Relaxed surfaces of CrTi23O48 (Cm)

Miller indices refer to the conventional cell with roughly a = 12.2 Å, b = 11.3 Å, c = 13.1 Å, beta = 107.0°. A slab's termination, or an adsorbate's site, needn't be the most stable one. Unless it was free, the lattice is the bulk crystal's, which may come from another functional.

A (001) slab (1 Cr, 48 O and 23 Ti atoms, net moment 2 μB), relaxed in r2SCAN+U with the first 21 atoms held:
72
Lattice="8.2916 0 0 -0.6893 8.2629 0 0 0 25.6178" pbc="T T F"
O 1.54 1.134 6.094
O 6.595 6.627 6.094
O 4.078 3.871 6.168
O 4.472 0.97 6.323
O 7.001 3.717 6.325
O 1.165 4.015 6.322
O 1.225 6.494 6.31
O 3.691 6.761 6.325
O 6.936 1.24 6.383
Ti 0.243 2.323 6.624
Ti 2.782 5.062 6.628
Ti -0.38 5.428 6.644
Ti 5.301 7.821 6.624
Ti 2.154 8.184 6.645
Ti 5.396 2.656 6.75
O 2.757 0.034 8.42
O 0.363 2.255 8.439
O 2.868 4.991 8.441
O 7.798 5.508 8.42
O 5.386 7.718 8.439
O 5.341 2.71 8.507
Ti 0.192 2.384 10.201
Ti 2.769 5.081 10.214
Ti -0.369 5.452 10.239
Ti 5.242 7.874 10.201
Ti 2.138 8.177 10.24
O 4.467 1.006 10.331
Cr 5.47 2.596 10.321
O 6.969 3.726 10.33
O 1.237 6.49 10.293
O 6.947 1.236 10.565
O 1.171 4.003 10.607
O 3.709 6.762 10.607
O 4.079 3.876 10.733
O 1.518 1.131 10.754
O 6.601 6.656 10.753
O 5.507 2.561 12.299
O -0.268 5.334 12.374
O 2.263 8.085 12.374
O 0.081 2.465 12.513
O 2.63 5.209 12.5
O 5.152 7.976 12.512
O 2.557 2.731 12.825
Ti 4.169 3.791 12.828
O 5.093 5.487 12.825
O -0.67 8.244 12.834
Ti 1.644 1.037 12.883
Ti 6.855 1.321 12.908
Ti 1.079 4.089 12.891
Ti 6.704 6.537 12.882
Ti 3.617 6.847 12.891
O 1.738 0.937 14.709
O 6.676 1.485 14.665
O 4.296 3.676 14.671
O 0.929 4.225 14.661
O 6.813 6.453 14.708
O 3.468 6.984 14.661
Ti 4.184 3.779 16.441
Ti 1.649 1.024 16.481
Ti 6.788 1.384 16.479
Ti 1.033 4.135 16.47
Ti 6.718 6.534 16.481
Ti 3.567 6.89 16.47
O 2.641 5.198 16.74
O 0.103 2.446 16.762
O 2.565 2.727 16.815
O 5.098 5.479 16.814
O 5.173 7.956 16.762
O -0.661 8.236 16.836
O 5.495 2.573 17.002
O -0.258 5.325 17.013
O 2.274 8.077 17.014

A (001) slab with H added as an adsorbate (1 Cr, 1 H, 48 O and 23 Ti atoms, net moment 3 μB), relaxed in r2SCAN+U with the first 21 atoms held:
73
Lattice="8.2916 0 0 -0.6893 8.2629 0 0 0 25.6178" pbc="T T F"
O 5.475 2.586 6.102
O -0.276 5.34 6.094
O 2.256 8.092 6.094
O 0.085 2.461 6.345
O 2.546 2.741 6.301
O 5.079 5.494 6.302
O 5.154 7.969 6.341
O -0.678 8.251 6.285
O 2.622 5.212 6.365
Ti 1.632 1.038 6.642
Ti 6.768 1.399 6.616
Ti 1.014 4.15 6.629
Ti 6.699 6.547 6.641
Ti 3.549 6.904 6.629
Ti 4.165 3.792 6.679
O 1.73 0.951 8.411
O 6.652 1.507 8.433
O 4.279 3.689 8.445
O 0.909 4.25 8.442
O 6.797 6.462 8.41
O 3.445 7.005 8.442
Ti 1.624 1.054 10.242
Ti 6.834 1.342 10.189
Ti 1.061 4.107 10.212
Ti 6.688 6.558 10.241
Ti 3.598 6.863 10.209
O 0.001 -0.001 10.276
O 2.534 2.75 10.284
Ti 4.146 3.817 10.28
O 5.071 5.512 10.283
O 0.065 2.483 10.608
O 2.6 5.235 10.605
O 5.132 7.994 10.602
O 5.503 2.603 10.756
O -0.28 5.356 10.755
O 2.235 8.087 10.751
O 1.506 1.146 12.371
O 4.041 3.909 12.364
O 6.575 6.664 12.37
O 6.93 1.255 12.531
O 1.174 4.012 12.513
O 3.704 6.751 12.517
Cr 5.45 2.626 12.713
O 4.426 0.953 12.795
Ti 0.16 2.412 12.911
O 7.013 3.771 12.876
Ti 2.751 5.096 12.904
Ti -0.396 5.456 12.875
O 1.236 6.497 12.863
Ti 5.211 7.904 12.91
Ti 2.122 8.183 12.864
H 4.383 1.892 14.626
O 2.796 0.092 14.733
O 0.325 2.231 14.693
O 5.085 2.566 14.717
O 2.863 4.966 14.712
O 7.799 5.581 14.726
O 5.369 7.787 14.7
Ti 0.223 2.319 16.486
Ti 2.741 5.092 16.492
Ti -0.396 5.456 16.47
Ti 5.296 7.839 16.503
Ti 2.139 8.193 16.493
Ti 5.353 2.688 16.584
O 6.925 3.745 16.742
O 6.906 1.273 16.846
O 1.118 4.024 16.805
O 1.231 6.497 16.818
O 3.686 6.775 16.788
O 4.446 1 16.886
O 1.517 1.138 17.033
O 6.585 6.652 17.04
O 4.046 3.88 17.07

A (001) slab with H added as an adsorbate (1 Cr, 1 H, 48 O and 23 Ti atoms, net moment 3 μB), relaxed in r2SCAN+U with the first 21 atoms held:
73
Lattice="8.2916 0 0 -0.6893 8.2629 0 0 0 25.6178" pbc="T T F"
O 1.54 1.134 6.094
O 6.595 6.627 6.094
O 4.078 3.871 6.168
O 4.472 0.97 6.323
O 7.001 3.717 6.325
O 1.165 4.015 6.322
O 1.225 6.494 6.31
O 3.691 6.761 6.325
O 6.936 1.24 6.383
Ti 0.243 2.323 6.624
Ti 2.782 5.062 6.628
Ti -0.38 5.428 6.644
Ti 5.301 7.821 6.624
Ti 2.154 8.184 6.645
Ti 5.396 2.656 6.75
O 2.757 0.034 8.42
O 0.363 2.255 8.439
O 2.868 4.991 8.441
O 7.798 5.508 8.42
O 5.386 7.718 8.439
O 5.341 2.71 8.507
Ti 0.171 2.404 10.193
Ti 2.746 5.102 10.2
Ti -0.378 5.435 10.231
Ti 5.218 7.892 10.193
Ti 2.152 8.186 10.232
O 1.257 6.47 10.307
O 4.452 0.92 10.356
Cr 5.456 2.607 10.363
O 7.054 3.747 10.355
O 6.958 1.225 10.645
O 1.203 3.992 10.665
O 3.723 6.73 10.664
O 1.526 1.135 10.799
O 4.052 3.898 10.822
O 6.596 6.645 10.798
O 5.505 2.562 12.427
O -0.256 5.342 12.423
O 2.255 8.072 12.423
O 0.084 2.459 12.557
O 2.61 5.225 12.589
O 5.156 7.973 12.558
Ti 4.164 3.795 12.789
Ti 1.645 1.036 12.858
Ti 6.855 1.32 12.879
O 2.558 2.731 12.877
Ti 1.078 4.088 12.886
O 5.091 5.484 12.877
Ti 6.703 6.535 12.852
Ti 3.615 6.848 12.892
O -0.661 8.233 12.893
O 1.759 0.965 14.746
O 6.704 1.468 14.711
O 4.262 3.707 14.744
O 0.879 4.194 14.699
O 6.782 6.426 14.746
O 3.489 7.033 14.7
Ti 4.072 3.886 16.436
Ti 1.682 1.046 16.483
Ti 6.895 1.288 16.451
Ti 0.998 4.133 16.468
Ti 6.698 6.511 16.477
Ti 3.559 6.938 16.475
O 2.605 5.229 16.71
O 0.115 2.436 16.844
O 5.159 8.007 16.811
O -0.658 8.229 16.789
O 2.58 2.745 16.857
O 5.064 5.518 16.887
O -0.331 5.264 17.064
O 2.272 8.097 17.076
O 5.654 2.757 17.173
H 6.255 3.416 17.556

A (001) slab with H added as an adsorbate (1 Cr, 1 H, 48 O and 23 Ti atoms, net moment 3 μB), relaxed in r2SCAN+U with the first 21 atoms held:
73
Lattice="8.2916 0 0 -0.6893 8.2629 0 0 0 25.6178" pbc="T T F"
O 5.475 2.586 6.102
O -0.276 5.34 6.094
O 2.256 8.092 6.094
O 0.085 2.461 6.345
O 2.546 2.741 6.301
O 5.079 5.494 6.302
O 5.154 7.969 6.341
O -0.678 8.251 6.285
O 2.622 5.212 6.365
Ti 1.632 1.038 6.642
Ti 6.768 1.399 6.616
Ti 1.014 4.15 6.629
Ti 6.699 6.547 6.641
Ti 3.549 6.904 6.629
Ti 4.165 3.792 6.679
O 1.73 0.951 8.411
O 6.652 1.507 8.433
O 4.279 3.689 8.445
O 0.909 4.25 8.442
O 6.797 6.462 8.41
O 3.445 7.005 8.442
Ti 1.619 1.067 10.237
Ti 6.823 1.352 10.196
Ti 1.058 4.114 10.214
Ti 6.697 6.556 10.231
Ti 3.595 6.87 10.215
O 2.534 2.755 10.301
Ti 4.152 3.817 10.283
O 5.07 5.523 10.28
O 7.598 8.258 10.273
O 0.061 2.48 10.589
O 2.598 5.248 10.594
O 5.128 8.001 10.634
O -0.282 5.355 10.74
O 5.467 2.572 10.772
O 2.272 8.145 10.772
O 1.45 1.101 12.355
O 4.077 3.957 12.355
O 6.579 6.64 12.382
O 6.897 1.245 12.548
O 1.187 3.992 12.517
O 3.677 6.808 12.512
Cr 5.473 2.688 12.772
O 7.039 3.761 12.796
O 1.204 6.462 12.799
Ti 0.165 2.389 12.925
Ti 2.762 5.091 12.909
Ti -0.398 5.403 12.91
Ti 5.275 7.841 12.9
Ti 2.01 8.096 12.868
O 4.342 1.057 13.041
H 4.276 1.23 14.003
O 0.347 2.245 14.683
O 5.329 2.741 14.696
O 2.861 5.003 14.679
O 7.815 5.544 14.721
O 5.359 7.734 14.666
O 2.004 8.247 14.701
Ti 5.392 2.678 16.419
Ti 0.232 2.33 16.498
Ti 2.778 5.063 16.498
Ti -0.388 5.438 16.504
Ti 5.282 7.832 16.491
Ti 2.127 8.172 16.492
O 4.44 0.965 16.76
O 6.917 1.249 16.763
O 7.012 3.737 16.83
O 1.169 4.007 16.785
O 3.682 6.767 16.797
O 1.217 6.489 16.864
O 1.522 1.129 17.032
O 4.06 3.893 17.002
O 6.577 6.638 17.022

A (001) slab with H added as an adsorbate (1 Cr, 1 H, 48 O and 23 Ti atoms, net moment 3 μB), relaxed in r2SCAN+U with the first 21 atoms held:
73
Lattice="8.2916 0 0 -0.6893 8.2629 0 0 0 25.6178" pbc="T T F"
O 5.475 2.586 6.102
O -0.276 5.34 6.094
O 2.256 8.092 6.094
O 0.085 2.461 6.345
O 2.546 2.741 6.301
O 5.079 5.494 6.302
O 5.154 7.969 6.341
O -0.678 8.251 6.285
O 2.622 5.212 6.365
Ti 1.632 1.038 6.642
Ti 6.768 1.399 6.616
Ti 1.014 4.15 6.629
Ti 6.699 6.547 6.641
Ti 3.549 6.904 6.629
Ti 4.165 3.792 6.679
O 1.73 0.951 8.411
O 6.652 1.507 8.433
O 4.279 3.689 8.445
O 0.909 4.25 8.442
O 6.797 6.462 8.41
O 3.445 7.005 8.442
Ti 1.62 1.054 10.239
Ti 6.82 1.349 10.193
Ti 1.067 4.111 10.21
Ti 6.69 6.559 10.24
Ti 3.602 6.856 10.208
O 8.289 0.004 10.276
O 2.533 2.748 10.282
Ti 4.158 3.802 10.288
O 5.073 5.509 10.281
O 0.061 2.484 10.617
O 2.603 5.235 10.599
O 5.131 7.995 10.607
O -0.277 5.36 10.747
O 5.489 2.583 10.779
O 2.237 8.091 10.751
O 1.508 1.153 12.377
O 4.037 3.908 12.365
O 6.582 6.667 12.363
O 6.929 1.255 12.549
O 1.175 4.016 12.489
O 3.707 6.749 12.504
O 4.423 0.941 12.824
Cr 5.43 2.623 12.792
O 7.024 3.778 12.844
O 1.234 6.499 12.831
Ti 2.129 8.197 12.843
Ti 0.144 2.431 12.872
Ti 2.748 5.097 12.882
Ti -0.388 5.47 12.866
Ti 5.205 7.907 12.896
O 2.728 0.006 14.744
O 0.352 2.287 14.688
O 5.296 2.7 14.716
O 2.831 4.96 14.688
O -0.465 5.593 14.735
O 5.408 7.734 14.685
Ti 0.128 2.442 16.432
Ti 5.36 2.657 16.409
Ti 2.769 5.044 16.467
Ti -0.376 5.491 16.479
Ti 5.332 7.835 16.469
Ti 2.251 8.096 16.45
O 3.706 6.742 16.719
O 6.985 1.245 16.759
O 6.992 3.748 16.754
O 1.139 4.053 16.834
O 4.498 0.935 16.868
O 1.223 6.543 16.871
O 3.979 3.809 17.025
O 6.588 6.646 17.075
O 1.708 1.338 17.161
H 2.317 1.989 17.543

A (001) slab with H added as an adsorbate (1 Cr, 1 H, 48 O and 23 Ti atoms, net moment 3 μB), relaxed in r2SCAN+U with the first 21 atoms held:
73
Lattice="8.2916 0 0 -0.6893 8.2629 0 0 0 25.6178" pbc="T T F"
O 5.475 2.586 6.102
O -0.276 5.34 6.094
O 2.256 8.092 6.094
O 0.085 2.461 6.345
O 2.546 2.741 6.301
O 5.079 5.494 6.302
O 5.154 7.969 6.341
O -0.678 8.251 6.285
O 2.622 5.212 6.365
Ti 1.632 1.038 6.642
Ti 6.768 1.399 6.616
Ti 1.014 4.15 6.629
Ti 6.699 6.547 6.641
Ti 3.549 6.904 6.629
Ti 4.165 3.792 6.679
O 1.73 0.951 8.411
O 6.652 1.507 8.433
O 4.279 3.689 8.445
O 0.909 4.25 8.442
O 6.797 6.462 8.41
O 3.445 7.005 8.442
Ti 1.621 1.053 10.24
Ti 6.824 1.35 10.191
Ti 1.063 4.106 10.21
Ti 6.689 6.56 10.24
Ti 3.6 6.862 10.209
O 8.287 0.004 10.276
O 2.535 2.75 10.282
Ti 4.158 3.803 10.286
O 5.073 5.508 10.281
O 0.06 2.485 10.607
O 2.603 5.234 10.611
O 5.131 7.996 10.605
O -0.272 5.365 10.748
O 2.233 8.089 10.747
O 5.486 2.581 10.779
O 1.508 1.153 12.364
O 4.04 3.911 12.381
O 6.579 6.664 12.362
O 1.179 4.017 12.491
O 3.699 6.752 12.492
O 6.933 1.25 12.563
O 4.427 0.943 12.82
Cr 5.441 2.621 12.785
O 7.029 3.772 12.822
Ti 0.155 2.425 12.892
Ti 2.746 5.103 12.862
Ti -0.393 5.463 12.863
O 1.228 6.501 12.854
Ti 5.202 7.904 12.896
Ti 2.128 8.203 12.859
O 2.734 0.048 14.737
O 0.387 2.296 14.686
O 5.332 2.713 14.717
O 2.839 5.009 14.698
O 7.779 5.542 14.735
O 5.359 7.683 14.685
Ti 5.475 2.582 16.394
Ti 2.656 5.183 16.439
Ti 0.251 2.349 16.462
Ti -0.43 5.433 16.476
Ti 5.296 7.797 16.467
Ti 2.153 8.223 16.473
O 6.955 1.234 16.693
O 6.972 3.732 16.828
O 1.132 4.044 16.831
O 1.223 6.511 16.787
O 3.706 6.715 16.801
O 4.486 0.934 16.861
O 1.593 1.22 17.056
O 3.869 3.692 17.124
O 6.58 6.636 17.072
H 3.26 3.016 17.464

A (001) slab with H added as an adsorbate (1 Cr, 1 H, 48 O and 23 Ti atoms, net moment 3 μB), relaxed in r2SCAN+U with the first 21 atoms held:
73
Lattice="8.2916 0 0 -0.6893 8.2629 0 0 0 25.6178" pbc="T T F"
O 5.475 2.586 6.102
O -0.276 5.34 6.094
O 2.256 8.092 6.094
O 0.085 2.461 6.345
O 2.546 2.741 6.301
O 5.079 5.494 6.302
O 5.154 7.969 6.341
O -0.678 8.251 6.285
O 2.622 5.212 6.365
Ti 1.632 1.038 6.642
Ti 6.768 1.399 6.616
Ti 1.014 4.15 6.629
Ti 6.699 6.547 6.641
Ti 3.549 6.904 6.629
Ti 4.165 3.792 6.679
O 1.73 0.951 8.411
O 6.652 1.507 8.433
O 4.279 3.689 8.445
O 0.909 4.25 8.442
O 6.797 6.462 8.41
O 3.445 7.005 8.442
Ti 1.62 1.054 10.238
Ti 6.82 1.349 10.192
Ti 1.067 4.111 10.21
Ti 6.69 6.56 10.239
Ti 3.602 6.856 10.208
O 8.289 0.005 10.276
O 2.533 2.748 10.283
Ti 4.158 3.802 10.288
O 5.073 5.509 10.281
O 0.061 2.485 10.617
O 2.603 5.235 10.599
O 5.131 7.995 10.607
O -0.277 5.361 10.746
O 5.489 2.584 10.778
O 2.236 8.091 10.75
O 1.507 1.152 12.377
O 4.038 3.908 12.367
O 6.582 6.668 12.362
O 6.929 1.255 12.549
O 1.175 4.016 12.488
O 3.707 6.748 12.504
O 4.423 0.941 12.822
Cr 5.43 2.623 12.792
O 7.023 3.779 12.844
O 1.234 6.5 12.831
Ti 2.129 8.197 12.842
Ti 0.144 2.432 12.872
Ti 2.748 5.096 12.883
Ti -0.388 5.47 12.864
Ti 5.205 7.907 12.895
O 2.733 0.001 14.743
O 0.35 2.29 14.687
O 5.294 2.696 14.716
O 2.826 4.958 14.689
O -0.464 5.594 14.735
O 5.407 7.734 14.684
Ti 0.126 2.44 16.432
Ti 5.359 2.653 16.41
Ti 2.764 5.044 16.468
Ti -0.379 5.49 16.478
Ti 5.329 7.833 16.467
Ti 2.25 8.095 16.451
O 3.703 6.74 16.72
O 6.99 1.24 16.757
O 6.99 3.746 16.755
O 1.136 4.056 16.836
O 4.502 0.933 16.871
O 1.219 6.547 16.873
O 3.978 3.808 17.023
O 1.721 1.354 17.149
O 6.584 6.643 17.072
H 2.348 2.029 17.461
